Relaxed surfaces of HfTi2N (C2221)

Miller indices refer to the conventional cell with roughly a = 5.3 Å, b = 9.2 Å, c = 4.9 Å. A slab's termination, or an adsorbate's site, needn't be the most stable one. Unless it was free, the lattice is the bulk crystal's, which may come from another functional.

A (221) slab (12 Hf, 12 N and 24 Ti atoms), relaxed in r2SCAN with the first 18 atoms held:
48
Lattice="5.4397 0 0 -2.3254 10.8287 0 0 0 27.0526" pbc="T T F"
Hf 4.739 0.554 11.424
Ti 1.078 8.479 11.564
Ti 1.149 3.051 12.183
Ti 1.966 5.751 12.199
N 0.201 6.831 12.509
Ti -0.289 10.71 12.618
N 2.913 3.998 12.789
Hf -1.625 8.027 12.858
Hf -0.701 5.049 13.456
Ti 3.403 2.146 13.596
Ti 1.149 7.547 14.215
Ti 1.966 10.247 14.231
N 2.526 0.498 14.541
Ti 2.036 4.377 14.65
N 2.913 8.493 14.821
Hf 0.701 1.694 14.89
Hf -0.701 9.545 15.488
Ti 3.403 6.642 15.628
Ti -1.246 10.443 7.763
Ti -0.46 7.64 8.228
Ti 4.29 4.919 8.309
N 3.292 8.74 8.374
N 0.56 5.884 8.643
Ti 4.772 1.767 8.716
Hf 1.46 9.816 8.887
Hf 2.38 6.895 9.312
Ti 1.097 4.029 9.454
Ti 2.009 1.221 10.069
Ti -1.199 9.394 10.221
N 0.266 2.351 10.401
Ti -0.317 6.22 10.617
Hf 3.854 3.563 10.849
N 0.567 10.326 10.816
Ti 3.479 1.21 16.239
Ti 4.306 3.918 16.259
N 2.542 5.014 16.617
Ti 2.033 8.842 16.654
N -0.184 2.138 16.87
Hf 0.717 6.163 16.905
Hf 1.674 3.196 17.47
Ti 0.204 0.262 17.693
Ti 3.568 5.681 18.295
Ti -1.167 8.501 18.255
Ti 4.306 2.504 18.598
N 2.476 9.449 18.705
Hf 0.716 10.643 18.745
N -0.334 6.794 18.808
Hf 1.423 7.707 19.365

A (110) slab (6 Hf, 6 N and 12 Ti atoms), relaxed in r2SCAN with the first 8 atoms held:
24
Lattice="4.9338 0 0 0 5.4397 0 0 0 27.0567" pbc="T T F"
Ti 2.346 2.036 11.96
Ti 4.813 3.403 12.002
Hf 2.467 4.739 13.325
N 1.233 2.913 13.5
Ti 0.121 1.149 13.662
Ti 2.588 1.966 14.759
N 3.7 0.201 14.922
Hf 0 3.815 15.097
Ti 0.03 0.77 7.621
Ti 2.425 4.223 7.589
N 1.201 5.212 8.88
Hf 2.508 1.622 8.956
Ti 0.016 3.438 9.089
Ti 2.509 4.289 10.295
N 3.705 2.566 10.511
Hf 0.016 0.714 10.589
Ti 2.328 5.18 16.424
Ti 4.807 1.071 16.462
Hf 2.432 2.419 17.745
N 1.263 0.598 18.059
Ti 0.159 4.269 18.085
Ti 2.644 4.95 19.223
N 3.74 3.353 19.258
Hf 4.886 1.659 19.408
